Relaxed surfaces of Ga26N21O3 (Pm)

Miller indices refer to the conventional cell with roughly a = 5.5 Å, b = 3.2 Å, c = 33.9 Å, beta = 90.0°. A slab's termination, or an adsorbate's site, needn't be the most stable one. Unless it was free, the lattice is the bulk crystal's, which may come from another functional.

A (001) slab (Ga26N21O3), relaxed in r2SCAN with the first 34 atoms held:
50
Lattice="3.1968 0 0 0 5.5479 0 0 0 45.9248" pbc="T T F"
Ga 0 0.044 12.22
Ga 1.598 2.756 12.215
N 1.598 0.929 12.885
O 0 3.718 12.924
Ga 1.598 0.926 14.878
Ga 0 3.709 14.982
N 0 0.011 15.479
N 1.598 2.77 15.483
Ga 0 0.007 17.497
Ga 1.598 2.773 17.511
N 1.598 0.928 18.066
N 0 3.704 18.061
Ga 1.598 0.923 20.072
Ga 0 3.705 20.096
N 1.598 2.788 20.637
N 0 5.537 20.632
Ga 0 0.367 22.613
Ga 1.598 2.409 22.623
Ga 1.598 2.824 25.024
Ga 0 5.514 25.012
N 1.598 0.936 25.73
N 0 3.703 25.791
Ga 1.598 0.929 27.628
Ga 0 3.711 27.675
N 0 0.011 28.369
N 1.598 2.778 28.386
Ga 0 0.064 30.262
Ga 1.598 2.743 30.273
N 1.598 0.928 30.995
O 0 3.716 31.021
Ga 1.598 0.928 32.942
Ga 0 3.712 33.025
N 0 0.015 33.588
N 1.598 2.771 33.596
Ga 0 0.03 6.624
Ga 1.598 2.748 7.324
N 1.598 0.912 7.663
N 0 3.711 7.679
Ga 1.598 0.895 9.571
Ga 0 3.725 9.636
N 1.598 2.781 10.306
N 0 5.545 10.309
Ga 0 0.02 35.643
Ga 1.598 2.77 35.641
N 1.598 0.938 36.142
N 0 3.702 36.148
Ga 1.598 0.871 38.232
Ga 0 3.776 38.181
O 1.598 2.784 38.527
N 0 0.02 38.661
